Relaxed surfaces of Ti3Zn3O (Fd-3m)

Miller indices refer to the conventional cell with roughly a = 11.5 Å. A slab's termination, or an adsorbate's site, needn't be the most stable one. Unless it was free, the lattice is the bulk crystal's, which may come from another functional.

A (111) slab (8 O, 24 Ti and 24 Zn atoms), relaxed in RPBE with the first 21 atoms held:
56
Lattice="8.2083 0 0 -4.1041 7.1086 0 0 0 26.5249" pbc="T T F"
Zn 0 0 11.065
Zn 4.104 0 11.065
Zn -2.052 3.554 11.065
O 2.052 3.554 11.065
Zn 6.156 1.185 11.938
Ti 0.581 2.705 12.377
Ti 3.523 2.705 12.377
Ti 2.052 5.253 12.377
Zn 2.052 0.429 12.473
Zn -0.655 5.117 12.473
Zn 4.759 5.117 12.473
Ti 4.685 0.335 14.052
Ti 7.628 0.335 14.052
Ti 6.156 2.884 14.052
O 0 2.37 14.416
O 4.104 2.37 14.416
Zn -2.052 5.924 14.416
O 2.052 5.924 14.416
Ti 2.052 1.855 14.779
Ti 0.581 4.404 14.779
Ti 3.523 4.404 14.779
Zn 6.156 1.185 7.336
Ti 0.628 2.732 7.498
Ti 3.476 2.732 7.498
Ti 2.052 5.198 7.498
O 2.052 1.154 7.63
O -0.027 4.754 7.63
O 4.131 4.754 7.63
Ti -2.052 4.226 8.123
Ti -3.522 6.773 8.123
Ti -0.582 6.773 8.123
Zn -0.702 1.964 9.586
Zn 4.806 1.964 9.586
Zn 2.052 6.735 9.586
Ti 2.052 1.828 9.78
Ti 0.557 4.417 9.78
Ti 3.547 4.417 9.78
Zn -2.052 5.924 10.182
Zn -2.052 4.307 16.359
Zn -3.453 6.732 16.359
Zn -0.652 6.732 16.359
Ti -0.574 2.038 16.468
Ti 4.679 2.038 16.468
Ti 2.052 6.587 16.468
Zn 2.052 3.554 16.904
O 6.156 1.185 17.7
Zn 2.052 1.182 17.811
Zn -0.003 4.741 17.811
Zn 4.107 4.741 17.811
Zn -2.052 5.924 18.804
Ti 4.676 0.33 18.894
Ti 7.637 0.33 18.894
Ti 6.156 2.894 18.894
Zn 0.654 2.747 19.371
Zn 3.45 2.747 19.371
Zn 2.052 5.169 19.371

A (111) slab with H added as an adsorbate (1 H, 8 O, 24 Ti and 24 Zn atoms), relaxed in RPBE with the first 39 atoms held:
57
Lattice="8.2083 0 0 -4.1041 7.1086 0 0 0 26.5249" pbc="T T F"
Zn 0.654 2.747 5.904
Zn 3.45 2.747 5.904
Zn 2.052 5.169 5.904
Ti 4.676 0.33 6.381
Ti 7.637 0.33 6.381
Ti 6.156 2.894 6.381
Zn -2.052 5.924 6.471
Zn 2.052 1.182 7.464
Zn -0.003 4.741 7.464
Zn 4.107 4.741 7.464
O 6.156 1.185 7.575
Zn 2.052 3.554 8.371
Ti -0.574 2.038 8.807
Ti 4.679 2.038 8.807
Ti 2.052 6.587 8.807
Zn -2.052 4.307 8.916
Zn -3.453 6.732 8.916
Zn -0.652 6.732 8.916
Ti 2.052 1.855 10.496
Ti 0.581 4.404 10.496
Ti 3.523 4.404 10.496
O 0 2.37 10.859
O 4.104 2.37 10.859
Zn -2.052 5.924 10.859
O 2.052 5.924 10.859
Ti 4.685 0.335 11.223
Ti 7.628 0.335 11.223
Ti 6.156 2.884 11.223
Zn 2.052 0.429 12.802
Zn -0.655 5.117 12.802
Zn 4.759 5.117 12.802
Ti 0.581 2.705 12.898
Ti 3.523 2.705 12.898
Ti 2.052 5.253 12.898
Zn 6.156 1.185 13.337
Zn 0 0 14.21
Zn 4.104 0 14.21
Zn -2.052 3.554 14.21
O 2.052 3.554 14.21
Zn -2.052 5.924 15.086
Ti 2.052 1.835 15.495
Ti 0.563 4.414 15.495
Ti 3.541 4.414 15.495
Zn -0.696 1.967 15.686
Zn 4.801 1.967 15.686
Zn 2.052 6.728 15.686
Ti -2.052 4.216 17.14
Ti -3.531 6.778 17.14
Ti -0.573 6.778 17.14
O 2.052 1.131 17.623
O -0.047 4.766 17.623
O 4.151 4.766 17.623
Ti 0.641 2.74 17.796
Ti 3.463 2.74 17.796
Ti 2.052 5.183 17.796
Zn 6.156 1.185 17.903
H 2.052 3.554 18.94

A (111) slab with H added as an adsorbate (1 H, 8 O, 24 Ti and 24 Zn atoms), relaxed in RPBE with the first 38 atoms held:
57
Lattice="8.2083 0 0 -4.1041 7.1086 0 0 0 26.5249" pbc="T T F"
Zn 6.156 1.185 6.086
Ti 0.628 2.732 6.248
Ti 3.476 2.732 6.248
Ti 2.052 5.198 6.248
O 2.052 1.154 6.38
O -0.027 4.754 6.38
O 4.131 4.754 6.38
Ti -2.052 4.226 6.873
Ti -3.522 6.773 6.873
Ti -0.582 6.773 6.873
Zn -0.702 1.964 8.336
Zn 4.806 1.964 8.336
Zn 2.052 6.735 8.336
Ti 2.052 1.828 8.53
Ti 0.557 4.417 8.53
Ti 3.547 4.417 8.53
Zn -2.052 5.924 8.932
Zn 0 0 9.815
Zn 4.104 0 9.815
Zn -2.052 3.554 9.815
O 2.052 3.554 9.815
Zn 6.156 1.185 10.688
Ti 0.581 2.705 11.127
Ti 3.523 2.705 11.127
Ti 2.052 5.253 11.127
Zn 2.052 0.429 11.223
Zn -0.655 5.117 11.223
Zn 4.759 5.117 11.223
Ti 4.685 0.335 12.802
Ti 7.628 0.335 12.802
Ti 6.156 2.884 12.802
O 0 2.37 13.166
O 4.104 2.37 13.166
Zn -2.052 5.924 13.166
O 2.052 5.924 13.166
Ti 2.052 1.855 13.529
Ti 0.581 4.404 13.529
Ti 3.523 4.404 13.529
Zn -2.052 4.303 15.107
Zn -3.455 6.734 15.107
Zn -0.649 6.734 15.107
Ti -0.553 2.051 15.226
Ti 4.657 2.051 15.226
Ti 2.052 6.562 15.226
Zn 2.052 3.554 15.649
O 6.156 1.185 16.381
Zn 2.052 1.162 16.562
Zn -0.02 4.75 16.562
Zn 4.124 4.75 16.562
Zn -2.052 5.924 17.538
Ti 4.712 0.351 17.659
Ti 7.601 0.351 17.659
Ti 6.156 2.853 17.659
Zn 0.675 2.759 18.061
Zn 3.429 2.759 18.061
Zn 2.052 5.144 18.061
H 6.156 1.185 18.791

A (111) slab with OH added as an adsorbate (1 H, 9 O, 24 Ti and 24 Zn atoms), relaxed in RPBE with the first 39 atoms held:
58
Lattice="8.2083 0 0 -4.1041 7.1086 0 0 0 26.5249" pbc="T T F"
Zn 0.654 2.747 5.904
Zn 3.45 2.747 5.904
Zn 2.052 5.169 5.904
Ti 4.676 0.33 6.381
Ti 7.637 0.33 6.381
Ti 6.156 2.894 6.381
Zn -2.052 5.924 6.471
Zn 2.052 1.182 7.464
Zn -0.003 4.741 7.464
Zn 4.107 4.741 7.464
O 6.156 1.185 7.575
Zn 2.052 3.554 8.371
Ti -0.574 2.038 8.807
Ti 4.679 2.038 8.807
Ti 2.052 6.587 8.807
Zn -2.052 4.307 8.916
Zn -3.453 6.732 8.916
Zn -0.652 6.732 8.916
Ti 2.052 1.855 10.496
Ti 0.581 4.404 10.496
Ti 3.523 4.404 10.496
O 0 2.37 10.859
O 4.104 2.37 10.859
Zn -2.052 5.924 10.859
O 2.052 5.924 10.859
Ti 4.685 0.335 11.223
Ti 7.628 0.335 11.223
Ti 6.156 2.884 11.223
Zn 2.052 0.429 12.802
Zn -0.655 5.117 12.802
Zn 4.759 5.117 12.802
Ti 0.581 2.705 12.898
Ti 3.523 2.705 12.898
Ti 2.052 5.253 12.898
Zn 6.156 1.185 13.337
Zn 0 0 14.21
Zn 4.104 0 14.21
Zn -2.052 3.554 14.21
O 2.052 3.554 14.21
Zn -2.052 5.924 15.09
Ti 2.052 1.844 15.511
Ti 0.571 4.409 15.51
Ti 3.533 4.409 15.511
Zn -0.7 1.965 15.676
Zn 4.804 1.965 15.676
Zn 2.052 6.732 15.676
Ti -2.052 4.211 17.14
Ti -3.536 6.78 17.14
Ti -0.569 6.78 17.14
O 2.052 1.117 17.623
O -0.059 4.773 17.622
O 4.163 4.773 17.623
Ti 0.596 2.713 17.8
Ti 3.509 2.713 17.8
Ti 2.052 5.235 17.8
Zn 6.156 1.185 17.913
O 2.052 3.554 19.156
H 2.052 3.554 20.127

A (111) slab with OH added as an adsorbate (1 H, 9 O, 24 Ti and 24 Zn atoms), relaxed in RPBE with the first 39 atoms held:
58
Lattice="8.2083 0 0 -4.1041 7.1086 0 0 0 26.5249" pbc="T T F"
Zn 0.654 2.747 5.904
Zn 3.45 2.747 5.904
Zn 2.052 5.169 5.904
Ti 4.676 0.33 6.381
Ti 7.637 0.33 6.381
Ti 6.156 2.894 6.381
Zn -2.052 5.924 6.471
Zn 2.052 1.182 7.464
Zn -0.003 4.741 7.464
Zn 4.107 4.741 7.464
O 6.156 1.185 7.575
Zn 2.052 3.554 8.371
Ti -0.574 2.038 8.807
Ti 4.679 2.038 8.807
Ti 2.052 6.587 8.807
Zn -2.052 4.307 8.916
Zn -3.453 6.732 8.916
Zn -0.652 6.732 8.916
Ti 2.052 1.855 10.496
Ti 0.581 4.404 10.496
Ti 3.523 4.404 10.496
O 0 2.37 10.859
O 4.104 2.37 10.859
Zn -2.052 5.924 10.859
O 2.052 5.924 10.859
Ti 4.685 0.335 11.223
Ti 7.628 0.335 11.223
Ti 6.156 2.884 11.223
Zn 2.052 0.429 12.802
Zn -0.655 5.117 12.802
Zn 4.759 5.117 12.802
Ti 0.581 2.705 12.898
Ti 3.523 2.705 12.898
Ti 2.052 5.253 12.898
Zn 6.156 1.185 13.337
Zn 0 0 14.21
Zn 4.104 0 14.21
Zn -2.052 3.554 14.21
O 2.052 3.554 14.21
Zn -2.052 5.924 15.128
Ti 2.052 1.834 15.475
Ti 0.562 4.414 15.475
Ti 3.542 4.414 15.476
Zn -0.706 1.962 15.68
Zn 4.81 1.962 15.679
Zn 2.052 6.738 15.678
Ti -2.052 4.242 17.238
Ti -3.509 6.764 17.24
Ti -0.596 6.764 17.239
O 2.052 1.276 17.611
O 0.079 4.693 17.611
O 4.025 4.693 17.611
Ti 0.61 2.722 17.761
Ti 3.494 2.721 17.76
Ti 2.052 5.219 17.76
Zn 6.156 1.183 17.928
O -2.052 5.923 18.55
H -2.045 5.918 19.52

A (111) slab with H added as an adsorbate (1 H, 8 O, 24 Ti and 24 Zn atoms), relaxed in r2SCAN with the first 39 atoms held:
57
Lattice="8.0596 0 0 -4.0298 6.9798 0 0 0 26.3124" pbc="T T F"
Zn 0.661 2.708 6.002
Zn 3.369 2.708 6.002
Zn 2.015 5.054 6.002
Ti 4.567 0.31 6.351
Ti 7.523 0.31 6.351
Ti 6.045 2.87 6.351
Zn -2.015 5.816 6.565
Zn 2.015 1.157 7.463
O 6.045 1.163 7.513
Zn -0.005 4.656 7.463
Zn 4.035 4.656 7.463
Zn 2.015 3.49 8.312
Ti -0.556 2.005 8.737
Ti 4.586 2.005 8.737
Ti 2.015 6.459 8.737
Zn -2.015 4.241 8.863
Zn -3.38 6.604 8.863
Zn -0.65 6.604 8.863
Ti 2.015 1.811 10.403
Ti 0.561 4.329 10.403
Ti 3.469 4.329 10.403
O 0 2.327 10.767
O 4.03 2.327 10.767
Zn -2.015 5.816 10.767
O 2.015 5.816 10.767
Ti 4.591 0.324 11.132
Ti 7.498 0.324 11.132
Ti 6.045 2.842 11.132
Zn 2.015 0.405 12.681
Zn -0.656 5.032 12.681
Zn 4.686 5.032 12.681
Ti 0.561 2.651 12.777
Ti 3.469 2.651 12.777
Ti 2.015 5.168 12.777
Zn 6.045 1.163 13.217
Zn 0 0 14.058
Zn 4.03 0 14.058
Zn -2.015 3.49 14.058
O 2.015 3.49 14.058
Zn -2.015 5.816 14.902
Ti 2.015 1.791 15.316
Ti 0.544 4.339 15.316
Ti 3.486 4.339 15.316
Zn -0.691 1.928 15.497
Zn 4.721 1.928 15.497
Zn 2.015 6.615 15.497
Ti -2.015 4.132 16.933
Ti -3.474 6.659 16.933
Ti -0.556 6.659 16.933
O 2.015 1.119 17.406
O -0.039 4.675 17.406
O 4.068 4.675 17.406
Zn 6.045 1.163 17.646
Ti 0.616 2.682 17.603
Ti 3.414 2.682 17.603
Ti 2.015 5.105 17.603
H 2.015 3.49 18.741

A (111) slab with H added as an adsorbate (1 H, 8 O, 24 Ti and 24 Zn atoms), relaxed in r2SCAN with the first 38 atoms held:
57
Lattice="8.0596 0 0 -4.0298 6.9798 0 0 0 26.3124" pbc="T T F"
Zn 6.045 1.163 6.131
Ti 0.599 2.673 6.228
Ti 3.43 2.673 6.228
Ti 2.015 5.124 6.228
O 2.015 1.142 6.391
O -0.019 4.664 6.391
O 4.049 4.664 6.391
Ti -2.015 4.14 6.871
Ti -3.467 6.655 6.871
Ti -0.563 6.655 6.871
Zn -0.699 1.923 8.309
Zn 4.729 1.923 8.309
Zn 2.015 6.624 8.309
Ti 2.015 1.789 8.493
Ti 0.541 4.341 8.493
Ti 3.488 4.341 8.493
Zn -2.015 5.816 8.904
Zn 0 0 9.755
Zn 4.03 0 9.755
Zn -2.015 3.49 9.755
O 2.015 3.49 9.755
Zn 6.045 1.163 10.596
Ti 0.561 2.651 11.035
Ti 3.469 2.651 11.035
Ti 2.015 5.168 11.035
Zn 2.015 0.405 11.132
Zn -0.656 5.032 11.132
Zn 4.686 5.032 11.132
Ti 4.591 0.324 12.681
Ti 7.498 0.324 12.681
Ti 6.045 2.842 12.681
O 0 2.327 13.045
O 4.03 2.327 13.045
Zn -2.015 5.816 13.045
O 2.015 5.816 13.045
Ti 2.015 1.811 13.409
Ti 0.561 4.329 13.409
Ti 3.469 4.329 13.409
Zn -2.015 4.237 14.949
Zn -3.382 6.606 14.949
Zn -0.647 6.606 14.949
Ti -0.538 2.016 15.083
Ti 4.568 2.016 15.083
Ti 2.015 6.438 15.083
Zn 2.015 3.49 15.49
O 6.045 1.163 16.236
Zn 2.015 1.14 16.355
Zn -0.02 4.665 16.355
Zn 4.05 4.665 16.355
Zn -2.015 5.816 17.247
Ti 4.597 0.328 17.468
Ti 7.492 0.328 17.468
Ti 6.045 2.834 17.468
Zn 0.679 2.718 17.766
Zn 3.351 2.718 17.766
Zn 2.015 5.033 17.766
H 6.045 1.163 18.574

A (111) slab with N added as an adsorbate (1 N, 8 O, 24 Ti and 24 Zn atoms), relaxed in r2SCAN with the first 39 atoms held:
57
Lattice="8.0596 0 0 -4.0298 6.9798 0 0 0 26.3124" pbc="T T F"
Zn 0.661 2.708 6.002
Zn 3.369 2.708 6.002
Zn 2.015 5.054 6.002
Ti 4.567 0.31 6.351
Ti 7.523 0.31 6.351
Ti 6.045 2.87 6.351
Zn -2.015 5.816 6.565
Zn 2.015 1.157 7.463
O 6.045 1.163 7.513
Zn -0.005 4.656 7.463
Zn 4.035 4.656 7.463
Zn 2.015 3.49 8.312
Ti -0.556 2.005 8.737
Ti 4.586 2.005 8.737
Ti 2.015 6.459 8.737
Zn -2.015 4.241 8.863
Zn -3.38 6.604 8.863
Zn -0.65 6.604 8.863
Ti 2.015 1.811 10.403
Ti 0.561 4.329 10.403
Ti 3.469 4.329 10.403
O 0 2.327 10.767
O 4.03 2.327 10.767
Zn -2.015 5.816 10.767
O 2.015 5.816 10.767
Ti 4.591 0.324 11.132
Ti 7.498 0.324 11.132
Ti 6.045 2.842 11.132
Zn 2.015 0.405 12.681
Zn -0.656 5.032 12.681
Zn 4.686 5.032 12.681
Ti 0.561 2.651 12.777
Ti 3.469 2.651 12.777
Ti 2.015 5.168 12.777
Zn 6.045 1.163 13.217
Zn 0 0 14.058
Zn 4.03 0 14.058
Zn -2.015 3.49 14.058
O 2.015 3.49 14.058
Zn -2.015 5.817 14.876
Ti 2.015 1.799 15.321
Ti 0.55 4.335 15.321
Ti 3.479 4.335 15.321
Zn -0.694 1.926 15.51
Zn 4.724 1.926 15.51
Zn 2.015 6.618 15.51
Ti -2.015 4.13 16.897
Ti -3.475 6.66 16.897
Ti -0.555 6.66 16.897
O 2.015 1.086 17.34
O -0.067 4.692 17.34
O 4.096 4.692 17.34
Zn 6.044 1.163 17.673
Ti 0.594 2.67 17.691
Ti 3.435 2.67 17.691
Ti 2.015 5.13 17.691
N 2.015 3.49 18.647

A (111) slab with H added as an adsorbate (1 H, 8 O, 24 Ti and 24 Zn atoms), relaxed in RPBE with the first 28 atoms held:
57
Lattice="8.2083 0 0 -4.1041 7.1086 0 0 0 26.5249" pbc="T T F"
Zn 0.654 2.747 5.904
Zn 3.45 2.747 5.904
Zn 2.052 5.169 5.904
Ti 4.676 0.33 6.381
Ti 7.637 0.33 6.381
Ti 6.156 2.894 6.381
Zn -2.052 5.924 6.471
Zn 2.052 1.182 7.464
Zn -0.003 4.741 7.464
Zn 4.107 4.741 7.464
O 6.156 1.185 7.575
Zn 2.052 3.554 8.371
Ti -0.574 2.038 8.807
Ti 4.679 2.038 8.807
Ti 2.052 6.587 8.807
Zn -2.052 4.307 8.916
Zn -3.453 6.732 8.916
Zn -0.652 6.732 8.916
Ti 2.052 1.855 10.496
Ti 0.581 4.404 10.496
Ti 3.523 4.404 10.496
O 0 2.37 10.859
O 4.104 2.37 10.859
Zn -2.052 5.924 10.859
O 2.052 5.924 10.859
Ti 4.685 0.335 11.223
Ti 7.628 0.335 11.223
Ti 6.156 2.884 11.223
Zn 2.052 0.426 12.804
Zn -0.657 5.118 12.804
Zn 4.761 5.118 12.804
Ti 0.587 2.709 12.896
Ti 3.517 2.709 12.896
Ti 2.052 5.246 12.896
Zn 6.156 1.185 13.332
Zn 4.117 0.007 14.22
Zn 8.196 0.007 14.22
Zn 6.156 3.54 14.22
O 2.052 3.554 14.219
Zn -2.052 5.924 15.082
Ti 2.052 1.834 15.498
Ti 0.562 4.414 15.498
Ti 3.542 4.414 15.498
Zn -0.696 1.967 15.697
Zn 4.8 1.967 15.697
Zn 2.052 6.728 15.697
Ti -2.052 4.216 17.142
Ti -3.531 6.778 17.142
Ti -0.573 6.778 17.142
O 2.052 1.131 17.626
O -0.047 4.766 17.626
O 4.151 4.766 17.626
Ti 0.643 2.741 17.803
Ti 3.461 2.741 17.803
Ti 2.052 5.181 17.803
Zn 6.156 1.185 17.913
H 2.052 3.554 18.949

A (111) slab with N added as an adsorbate (1 N, 8 O, 24 Ti and 24 Zn atoms), relaxed in RPBE with the first 28 atoms held:
57
Lattice="8.2083 0 0 -4.1041 7.1086 0 0 0 26.5249" pbc="T T F"
Zn 0.654 2.747 5.904
Zn 3.45 2.747 5.904
Zn 2.052 5.169 5.904
Ti 4.676 0.33 6.381
Ti 7.637 0.33 6.381
Ti 6.156 2.894 6.381
Zn -2.052 5.924 6.471
Zn 2.052 1.182 7.464
Zn -0.003 4.741 7.464
Zn 4.107 4.741 7.464
O 6.156 1.185 7.575
Zn 2.052 3.554 8.371
Ti -0.574 2.038 8.807
Ti 4.679 2.038 8.807
Ti 2.052 6.587 8.807
Zn -2.052 4.307 8.916
Zn -3.453 6.732 8.916
Zn -0.652 6.732 8.916
Ti 2.052 1.855 10.496
Ti 0.581 4.404 10.496
Ti 3.523 4.404 10.496
O 0 2.37 10.859
O 4.104 2.37 10.859
Zn -2.052 5.924 10.859
O 2.052 5.924 10.859
Ti 4.685 0.335 11.223
Ti 7.628 0.335 11.223
Ti 6.156 2.884 11.223
Zn 2.053 0.425 12.803
Zn -0.657 5.119 12.803
Zn 4.762 5.118 12.803
Ti 0.59 2.71 12.896
Ti 3.515 2.71 12.896
Ti 2.052 5.243 12.896
Zn 6.157 1.185 13.32
Zn 4.123 0.01 14.225
Zn 8.19 0.01 14.225
Zn 6.157 3.533 14.225
O 2.053 3.554 14.216
Zn -2.052 5.923 15.051
Ti 2.053 1.841 15.503
Ti 0.569 4.41 15.502
Ti 3.536 4.41 15.503
Zn -0.696 1.967 15.713
Zn 4.802 1.967 15.714
Zn 2.053 6.728 15.713
Ti -2.051 4.214 17.102
Ti -3.532 6.778 17.102
Ti -0.571 6.778 17.102
O 2.053 1.088 17.561
O -0.082 4.786 17.561
O 4.188 4.786 17.561
Zn 6.158 1.184 17.938
Ti 0.623 2.728 17.897
Ti 3.483 2.728 17.898
Ti 2.053 5.204 17.897
N 2.053 3.554 18.87

A (111) slab with O added as an adsorbate (9 O, 24 Ti and 24 Zn atoms), relaxed in RPBE with the first 39 atoms held:
57
Lattice="8.2083 0 0 -4.1041 7.1086 0 0 0 26.5249" pbc="T T F"
Zn 0.654 2.747 5.904
Zn 3.45 2.747 5.904
Zn 2.052 5.169 5.904
Ti 4.676 0.33 6.381
Ti 7.637 0.33 6.381
Ti 6.156 2.894 6.381
Zn -2.052 5.924 6.471
Zn 2.052 1.182 7.464
Zn -0.003 4.741 7.464
Zn 4.107 4.741 7.464
O 6.156 1.185 7.575
Zn 2.052 3.554 8.371
Ti -0.574 2.038 8.807
Ti 4.679 2.038 8.807
Ti 2.052 6.587 8.807
Zn -2.052 4.307 8.916
Zn -3.453 6.732 8.916
Zn -0.652 6.732 8.916
Ti 2.052 1.855 10.496
Ti 0.581 4.404 10.496
Ti 3.523 4.404 10.496
O 0 2.37 10.859
O 4.104 2.37 10.859
Zn -2.052 5.924 10.859
O 2.052 5.924 10.859
Ti 4.685 0.335 11.223
Ti 7.628 0.335 11.223
Ti 6.156 2.884 11.223
Zn 2.052 0.429 12.802
Zn -0.655 5.117 12.802
Zn 4.759 5.117 12.802
Ti 0.581 2.705 12.898
Ti 3.523 2.705 12.898
Ti 2.052 5.253 12.898
Zn 6.156 1.185 13.337
Zn 0 0 14.21
Zn 4.104 0 14.21
Zn -2.052 3.554 14.21
O 2.052 3.554 14.21
Zn -2.053 5.923 15.079
Ti 2.052 1.843 15.506
Ti 0.571 4.41 15.505
Ti 3.534 4.41 15.505
Zn -0.699 1.965 15.68
Zn 4.805 1.965 15.68
Zn 2.053 6.732 15.68
Ti -2.051 4.211 17.128
Ti -3.534 6.779 17.13
Ti -0.569 6.779 17.128
O 2.053 1.095 17.599
O -0.076 4.783 17.598
O 4.182 4.782 17.6
Ti 0.607 2.718 17.829
Ti 3.499 2.718 17.829
Ti 2.053 5.223 17.827
Zn 6.157 1.183 17.91
O 2.054 3.555 18.86

A (111) slab with CO added as an adsorbate (1 C, 9 O, 24 Ti and 24 Zn atoms), relaxed in RPBE with the first 39 atoms held:
58
Lattice="8.2083 0 0 -4.1041 7.1086 0 0 0 26.5249" pbc="T T F"
Zn 0.654 2.747 5.904
Zn 3.45 2.747 5.904
Zn 2.052 5.169 5.904
Ti 4.676 0.33 6.381
Ti 7.637 0.33 6.381
Ti 6.156 2.894 6.381
Zn -2.052 5.924 6.471
Zn 2.052 1.182 7.464
Zn -0.003 4.741 7.464
Zn 4.107 4.741 7.464
O 6.156 1.185 7.575
Zn 2.052 3.554 8.371
Ti -0.574 2.038 8.807
Ti 4.679 2.038 8.807
Ti 2.052 6.587 8.807
Zn -2.052 4.307 8.916
Zn -3.453 6.732 8.916
Zn -0.652 6.732 8.916
Ti 2.052 1.855 10.496
Ti 0.581 4.404 10.496
Ti 3.523 4.404 10.496
O 0 2.37 10.859
O 4.104 2.37 10.859
Zn -2.052 5.924 10.859
O 2.052 5.924 10.859
Ti 4.685 0.335 11.223
Ti 7.628 0.335 11.223
Ti 6.156 2.884 11.223
Zn 2.052 0.429 12.802
Zn -0.655 5.117 12.802
Zn 4.759 5.117 12.802
Ti 0.581 2.705 12.898
Ti 3.523 2.705 12.898
Ti 2.052 5.253 12.898
Zn 6.156 1.185 13.337
Zn 0 0 14.21
Zn 4.104 0 14.21
Zn -2.052 3.554 14.21
O 2.052 3.554 14.21
Zn -2.055 5.926 15.04
Ti 2.037 1.834 15.494
Ti 0.569 4.411 15.473
Ti 3.535 4.428 15.493
Zn -0.688 1.971 15.718
Zn 4.792 1.973 15.695
Zn 2.054 6.719 15.718
Ti -2.055 4.213 17.073
Ti -3.548 6.789 17.101
Ti -0.571 6.782 17.073
O 2.047 1.082 17.518
O -0.081 4.786 17.472
O 4.191 4.797 17.517
Zn 6.162 1.182 17.912
Ti 0.633 2.759 17.945
Ti 3.434 2.757 17.928
Ti 2.032 5.183 17.947
C 2.212 3.463 19.235
O 1.156 4.074 19.69

A (111) slab with CO added as an adsorbate (1 C, 9 O, 24 Ti and 24 Zn atoms), relaxed in RPBE with the first 38 atoms held:
58
Lattice="8.2083 0 0 -4.1041 7.1086 0 0 0 26.5249" pbc="T T F"
Zn 6.156 1.185 6.086
Ti 0.628 2.732 6.248
Ti 3.476 2.732 6.248
Ti 2.052 5.198 6.248
O 2.052 1.154 6.38
O -0.027 4.754 6.38
O 4.131 4.754 6.38
Ti -2.052 4.226 6.873
Ti -3.522 6.773 6.873
Ti -0.582 6.773 6.873
Zn -0.702 1.964 8.336
Zn 4.806 1.964 8.336
Zn 2.052 6.735 8.336
Ti 2.052 1.828 8.53
Ti 0.557 4.417 8.53
Ti 3.547 4.417 8.53
Zn -2.052 5.924 8.932
Zn 0 0 9.815
Zn 4.104 0 9.815
Zn -2.052 3.554 9.815
O 2.052 3.554 9.815
Zn 6.156 1.185 10.688
Ti 0.581 2.705 11.127
Ti 3.523 2.705 11.127
Ti 2.052 5.253 11.127
Zn 2.052 0.429 11.223
Zn -0.655 5.117 11.223
Zn 4.759 5.117 11.223
Ti 4.685 0.335 12.802
Ti 7.628 0.335 12.802
Ti 6.156 2.884 12.802
O 0 2.37 13.166
O 4.104 2.37 13.166
Zn -2.052 5.924 13.166
O 2.052 5.924 13.166
Ti 2.052 1.855 13.529
Ti 0.581 4.404 13.529
Ti 3.523 4.404 13.529
Zn -2.059 4.294 15.113
Zn -3.469 6.712 15.099
Zn -0.647 6.693 15.095
Ti -0.551 2.049 15.207
Ti 4.656 2.016 15.209
Ti 2.039 6.557 15.233
Zn 2.073 3.577 15.611
O 6.178 1.227 16.436
Zn 2.067 1.162 16.478
Zn -0.034 4.719 16.589
Zn 4.142 4.745 16.591
Ti 4.672 0.331 17.604
Zn -2.041 5.958 17.561
Ti 7.613 0.387 17.75
Zn 0.807 2.751 17.949
Ti 6.165 2.852 17.852
Zn 3.433 2.734 18.028
Zn 2.062 5.164 18.05
C 7.027 1.536 19.235
O 6.566 2.552 19.846
